Relaxed structures: Fm-3m Ca(100) on I4/mmm Sr3Ti2O7(001)

1 cell of Ca(100) on 1 of Sr3Ti2O7(001), with [01-1] along [010]; the film is strained by −0.8% and −0.8% in the plane and +1.0% along its normal. The learned potential PET-MAD placed the film on the substrate, for up to three pairs of terminations. DFT then relaxed up to 6 Å on each side of the interface, with the rest of the substrate held and the rest of the film rigid, and the same atoms of each slab alone.

The interface (Ca5O14Sr6Ti4), relaxed in r2SCAN+rVV10:
29
Lattice="3.896 0 0 0 3.896 0 0 0 44.8" pbc="T T F"
O 3.892 3.893 6.721
Sr 1.956 1.951 6.922
Ti 0.005 0.002 8.63
O 3.895 1.946 8.67
O 1.947 3.894 8.67
O 3.894 3.894 10.638
Sr 1.953 1.949 10.652
Ti 0 0 12.607
O 1.948 0 12.578
O 0 1.948 12.578
Sr 1.948 1.948 14.375
O 0 0 14.564
O 1.948 1.948 16.85
Sr 0 0 17.039
O 1.948 0 18.836
O 0 1.948 18.836
Ti 1.948 1.948 18.807
Sr 0 0.001 20.759
O 1.949 1.947 20.813
Ti 1.947 1.948 22.741
O 0.001 1.947 22.77
O 1.949 3.895 22.771
Sr 0 3.896 24.461
O 1.949 1.947 24.8
Ca 1.95 1.946 27.013
Ca 0.003 3.893 29.769
Ca 1.952 1.945 32.551
Ca 0.002 3.89 35.342
Ca 1.951 1.937 38.058

The strained slab of Fm-3m Ca(100) alone (Ca5), relaxed in r2SCAN+rVV10:
5
Lattice="3.896 0 0 0 3.896 0 0 0 25.6" pbc="T T F"
Ca 1.953 1.938 7.294
Ca 0.004 3.89 10.01
Ca 1.955 1.946 12.799
Ca 0.004 3.89 15.59
Ca 1.953 1.938 18.306
